Relaxed crystal structures

AuCrSnTe5 (Cmmm), relaxed in r2SCAN+rVV10:
{"group": "Cmmm", "cell": {"a": 5.94, "b": 8.84, "c": 8.184}, "sites": [["Au", "2a", 0, 0, 0], ["Cr", "2d", 0, 0, 0.5], ["Sn", "2b", 0.5, 0, 0], ["Te", "2c", 0.5, 0, 0.5], ["Te", "8n", 0, 0.2182, 0.2466]]}

AuCrSnTe5 (Cm), relaxed in r2SCAN+rVV10:
{"group": "Cm", "cell": {"a": 22.104, "b": 4.037, "c": 5.513, "beta": 91.75}, "sites": [["Cr", "2a", 0.5, 0, 0], ["Te", "2a", 0.0415, 0, 0.3027], ["Te", "2a", 0.9632, 0, 0.6943], ["Te", "2a", 0.6129, 0, 0.8046], ["Te", "2a", 0.3842, 0, 0.1758], ["Au", "2a", 0.169, 0, 0.0424], ["Te", "2a", 0.7293, 0, 0.263], ["Sn", "2a", 0.8217, 0, 0.8809]]}

AuCrSnTe5 (P21/m), relaxed in r2SCAN+rVV10:
{"group": "P2_1/m", "cell": {"a": 9.717, "b": 4.074, "c": 13.465, "beta": 117.02}, "sites": [["Au", "2e", 0.8276, 0.25, 0.0372], ["Te", "2e", 0.7888, 0.75, 0.8935], ["Te", "2e", 0.8647, 0.75, 0.1806], ["Cr", "2e", 0.5172, 1.25, 0.2555], ["Te", "2e", 0.5516, -0.25, 0.1311], ["Te", "2e", 0.8194, 0.25, 0.4011], ["Te", "2e", 0.443, 0.75, 0.3608], ["Sn", "2e", 0.2311, 0.25, 0.4641]]}

AuCrSnTe5 (Pm), relaxed in r2SCAN+rVV10:
{"group": "Pm", "cell": {"a": 7.443, "b": 4.084, "c": 15.951, "beta": 107.14}, "sites": [["Au", "1a", 0, 0, 0], ["Cr", "1b", 0.4975, 0.5, 0.0002], ["Te", "1b", 0.2203, 0.5, 0.0807], ["Te", "1b", 0.7767, 0.5, 0.9213], ["Te", "1a", 0.6877, 0, 0.108], ["Te", "1a", 0.3118, 0, 0.8934], ["Au", "1a", 0.2237, 0, 0.3619], ["Cr", "1b", 0.7312, 0.5, 0.3608], ["Te", "1b", 0.4486, 0.5, 0.4402], ["Te", "1b", 0.0061, 0.5, 0.279], ["Te", "1a", 0.9024, 0, 0.4729], ["Te", "1a", 0.5422, 0, 0.2537], ["Sn", "1a", 0.706, 0, 0.6093], ["Sn", "1b", 0.2249, 0.5, 0.6189], ["Te", "1b", 0.946, 0.5, 0.7136], ["Te", "1a", 0.4504, 0, 0.7395]]}

AuCrSnTe5 (Pm), relaxed in r2SCAN+rVV10:
{"group": "Pm", "cell": {"a": 7.484, "b": 4.094, "c": 74.985, "beta": 91.34}, "sites": [["Au", "1a", 0, 0, 0], ["Cr", "1b", 0.4952, 0.5, 0.0004], ["Te", "1b", 0.1705, 0.5, 0.0168], ["Te", "1b", 0.8199, 0.5, 0.9841], ["Te", "1a", 0.6242, 0, 0.0222], ["Te", "1a", 0.377, 0, 0.9795], ["Au", "1a", 0.0151, 0, 0.0733], ["Cr", "1b", 0.5154, 0.5, 0.0733], ["Te", "1b", 0.1902, 0.5, 0.0894], ["Te", "1b", 0.8405, 0.5, 0.057], ["Te", "1a", 0.6416, 0, 0.095], ["Te", "1a", 0.3914, 0, 0.0515], ["Au", "1a", 0.0365, 0, 0.1463], ["Cr", "1b", 0.5366, 0.5, 0.1463], ["Te", "1b", 0.2118, 0.5, 0.1624], ["Te", "1b", 0.8613, 0.5, 0.1301], ["Te", "1a", 0.6627, 0, 0.1681], ["Te", "1a", 0.4111, 0, 0.1245], ["Au", "1a", 0.0583, 0, 0.2194], ["Cr", "1b", 0.5584, 0.5, 0.2194], ["Te", "1b", 0.2336, 0.5, 0.2356], ["Te", "1b", 0.883, 0.5, 0.2032], ["Te", "1a", 0.6844, 0, 0.2412], ["Te", "1a", 0.4325, 0, 0.1976], ["Au", "1a", 0.0802, 0, 0.2925], ["Cr", "1b", 0.5802, 0.5, 0.2925], ["Te", "1b", 0.2556, 0.5, 0.3087], ["Te", "1b", 0.9048, 0.5, 0.2763], ["Te", "1a", 0.7063, 0, 0.3143], ["Te", "1a", 0.4542, 0, 0.2707], ["Au", "1a", 0.1022, 0, 0.3656], ["Cr", "1b", 0.6022, 0.5, 0.3656], ["Te", "1b", 0.2776, 0.5, 0.3818], ["Te", "1b", 0.9268, 0.5, 0.3494], ["Te", "1a", 0.7283, 0, 0.3874], ["Te", "1a", 0.476, 0, 0.3438], ["Au", "1a", 0.1242, 0, 0.4387], ["Cr", "1b", 0.6242, 0.5, 0.4387], ["Te", "1b", 0.2996, 0.5, 0.4549], ["Te", "1b", 0.9489, 0.5, 0.4225], ["Te", "1a", 0.7501, 0, 0.4605], ["Te", "1a", 0.4981, 0, 0.4169], ["Au", "1a", 0.1464, 0, 0.5118], ["Cr", "1b", 0.6462, 0.5, 0.5118], ["Te", "1b", 0.3215, 0.5, 0.528], ["Te", "1b", 0.971, 0.5, 0.4956], ["Te", "1a", 0.7719, 0, 0.5335], ["Te", "1a", 0.5201, 0, 0.49], ["Au", "1a", 0.1674, 0, 0.585], ["Cr", "1b", 0.6671, 0.5, 0.5848], ["Te", "1b", 0.344, 0.5, 0.601], ["Te", "1b", 0.9923, 0.5, 0.5688], ["Te", "1a", 0.7914, 0, 0.6066], ["Te", "1a", 0.5417, 0, 0.563], ["Au", "1a", 0.1833, 0, 0.6571], ["Cr", "1b", 0.6989, 0.5, 0.6575], ["Te", "1b", 0.3615, 0.5, 0.6743], ["Te", "1b", 0.0135, 0.5, 0.6398], ["Te", "1a", 0.8214, 0, 0.6796], ["Te", "1a", 0.5624, 0, 0.6364], ["Sn", "1a", 0.5178, 0, 0.7049], ["Sn", "1b", 0.0205, 0.5, 0.707], ["Te", "1b", 0.6865, 0.5, 0.7286], ["Te", "1a", 0.1875, 0, 0.7308], ["Sn", "1a", 0.8718, 0, 0.7589], ["Sn", "1b", 0.3682, 0.5, 0.7599], ["Te", "1b", 0.0417, 0.5, 0.7825], ["Te", "1a", 0.5457, 0, 0.7829], ["Sn", "1a", 0.2267, 0, 0.8128], ["Sn", "1b", 0.7258, 0.5, 0.8132], ["Te", "1b", 0.4011, 0.5, 0.8357], ["Te", "1a", 0.9028, 0, 0.8361], ["Sn", "1a", 0.5847, 0, 0.867], ["Sn", "1b", 0.0874, 0.5, 0.8672], ["Te", "1b", 0.7625, 0.5, 0.8891], ["Te", "1a", 0.2606, 0, 0.8903], ["Sn", "1a", 0.9501, 0, 0.9219], ["Sn", "1b", 0.4531, 0.5, 0.9226], ["Te", "1b", 0.126, 0.5, 0.9432], ["Te", "1a", 0.6266, 0, 0.9451]]}

AuCrSnTe5 (Cm), relaxed in r2SCAN+rVV10:
{"group": "Cm", "cell": {"a": 46.852, "b": 4.091, "c": 14.451, "beta": 88.33}, "sites": [["Au", "2a", 0, 0, 0], ["Au", "2a", 0.0005, 0, 0.5003], ["Cr", "2a", 0.5013, 0, 0.2526], ["Cr", "2a", 0.4992, 0, 0.7478], ["Te", "2a", 0.5272, 0, 0.0812], ["Te", "2a", 0.5277, 0, 0.5802], ["Te", "2a", 0.4732, 0, 0.4208], ["Te", "2a", 0.4729, 0, 0.9183], ["Te", "2a", 0.0364, 0, 0.3093], ["Te", "2a", 0.0342, 0, 0.8061], ["Te", "2a", 0.9662, 0, 0.1951], ["Te", "2a", 0.964, 0, 0.6903], ["Au", "2a", 0.1187, 0, -0.0166], ["Au", "2a", 0.1211, 0, 0.4871], ["Cr", "2a", 0.6191, 0, 0.2378], ["Cr", "2a", 0.6158, 0, 0.7391], ["Te", "2a", 0.6457, 0, 0.0669], ["Te", "2a", 0.6463, 0, 0.5759], ["Te", "2a", 0.5931, 0, 0.4087], ["Te", "2a", 0.5899, 0, 0.9086], ["Te", "2a", 0.1539, 0, 0.2891], ["Te", "2a", 0.1507, 0, 0.7871], ["Te", "2a", 0.0839, 0, 0.1798], ["Te", "2a", 0.0816, 0, 0.6775], ["Au", "2a", 0.8833, 0, 1.0177], ["Au", "2a", 0.8784, 0, 0.512], ["Cr", "2a", 0.3853, 0, 0.2607], ["Cr", "2a", 0.3805, 0, 0.7629], ["Te", "2a", 0.4121, 0, 0.092], ["Te", "2a", 0.4059, 0, 0.5916], ["Te", "2a", 0.3534, 0, 0.4224], ["Te", "2a", 0.3558, 0, 0.9364], ["Te", "2a", 0.9191, 0, 0.3243], ["Te", "2a", 0.9162, 0, 0.8187], ["Te", "2a", 0.8508, 0, 0.2129], ["Te", "2a", 0.845, 0, 0.714], ["Sn", "2a", 0.2186, 0, 0.2635], ["Sn", "2a", 0.2123, 0, 0.6105], ["Sn", "2a", 0.2152, 0, 0.9436], ["Te", "2a", 0.7195, 0, 0.4099], ["Te", "2a", 0.7166, 0, 0.7551], ["Te", "2a", 0.7256, 0, 0.0892], ["Sn", "2a", 0.7824, 0, 0.4354], ["Sn", "2a", 0.7811, 0, 0.7624], ["Sn", "2a", 0.7906, 0, 0.1034], ["Te", "2a", 0.2834, 0, 0.2474], ["Te", "2a", 0.2769, 0, 0.5845], ["Te", "2a", 0.2779, 0, 0.9076]]}

AuCrSnTe5 (P2/m), relaxed in r2SCAN+rVV10:
{"group": "P2/m", "cell": {"a": 7.439, "b": 4.085, "c": 30.477, "beta": 93.56}, "sites": [["Au", "1a", 0, 0, 0], ["Cr", "1e", 0.5, 0.5, 0], ["Te", "2n", 0.1816, 0.5, 0.0411], ["Te", "2m", 0.62, 0, 0.0554], ["Sn", "2m", 0.3545, 0, 0.1235], ["Sn", "2n", 0.8659, 0.5, 0.1283], ["Te", "2n", 0.5407, 0.5, 0.1762], ["Te", "2m", 0.0336, 0, 0.1884], ["Au", "2m", 0.4515, 0, 0.3192], ["Cr", "2n", 0.9491, 0.5, 0.3195], ["Te", "2n", 0.6305, 0.5, 0.3597], ["Te", "2n", 0.2677, 0.5, 0.2798], ["Te", "2m", 0.085, 0, 0.3735], ["Te", "2m", 0.8175, 0, 0.266], ["Au", "1g", 0.5, 0, 0.5], ["Cr", "1f", 0, 0.5, 0.5], ["Te", "2n", 0.3198, 0.5, 0.4596], ["Te", "2m", 0.8642, 0, 0.4463]]}

AuCrSnTe5 (P21/m), relaxed in r2SCAN+rVV10:
{"group": "P2_1/m", "cell": {"a": 7.313, "b": 4.145, "c": 14.636, "beta": 79.44}, "sites": [["Au", "2e", 0.2473, 0.25, -0.0012], ["Te", "2e", 0.3794, 0.75, 0.0975], ["Te", "2e", 0.119, 0.75, 0.8992], ["Te", "2e", 0.0133, 0.75, 0.2728], ["Te", "2e", 0.4696, 0.25, 0.2663], ["Cr", "2e", 0.1189, 0.25, 0.3792], ["Te", "2e", 0.2139, 0.75, 0.4912], ["Sn", "2e", 0.626, 0.75, 0.3715]]}

AuCrGeTe5 (Pm), relaxed in r2SCAN+rVV10:
{"group": "Pm", "cell": {"a": 7.352, "b": 4.043, "c": 15.607, "beta": 106.85}, "sites": [["Au", "1a", 0, 0, 0], ["Cr", "1b", 0.4985, 0.5, 0.0021], ["Te", "1b", 0.2215, 0.5, 0.0851], ["Te", "1b", 0.7738, 0.5, 0.9184], ["Te", "1a", 0.6905, 0, 0.1127], ["Te", "1a", 0.3092, 0, 0.8926], ["Au", "1a", 0.2322, 0, 0.3758], ["Cr", "1b", 0.7346, 0.5, 0.3722], ["Te", "1b", 0.4572, 0.5, 0.4588], ["Te", "1b", 0.0128, 0.5, 0.2887], ["Te", "1a", 0.9126, 0, 0.4851], ["Te", "1a", 0.5431, 0, 0.2623], ["Ge", "1a", 0.7284, 0, 0.6154], ["Ge", "1b", 0.223, 0.5, 0.6267], ["Te", "1b", 0.9464, 0.5, 0.7122], ["Te", "1a", 0.4403, 0, 0.7318]]}

AuCrSnTe5 (P2/m), relaxed in r2SCAN+rVV10:
{"group": "P2/m", "cell": {"a": 7.366, "b": 4.081, "c": 30.47, "beta": 94.42}, "sites": [["Au", "2m", 0.0273, 0, 0.0906], ["Au", "2m", 0.0872, 0, 0.2729], ["Cr", "2n", 0.4257, 0.5, 0.7297], ["Cr", "2n", 0.4734, 0.5, 0.9094], ["Sn", "2m", 0.2027, 0, 0.607], ["Sn", "2n", 0.2926, 0.5, 0.3933], ["Te", "2m", 0.1489, 0, 0.4488], ["Te", "2m", 0.3092, 0, 0.7818], ["Te", "2m", 0.3683, 0, 0.9632], ["Te", "2m", 0.4237, 0, 0.1447], ["Te", "2m", 0.4717, 0, 0.3236], ["Te", "2n", 0.0751, 0.5, 0.685], ["Te", "2n", 0.1311, 0.5, 0.8687], ["Te", "2n", 0.1842, 0.5, 0.0497], ["Te", "2n", 0.2328, 0.5, 0.2281], ["Te", "2n", 0.3554, 0.5, 0.5536]]}
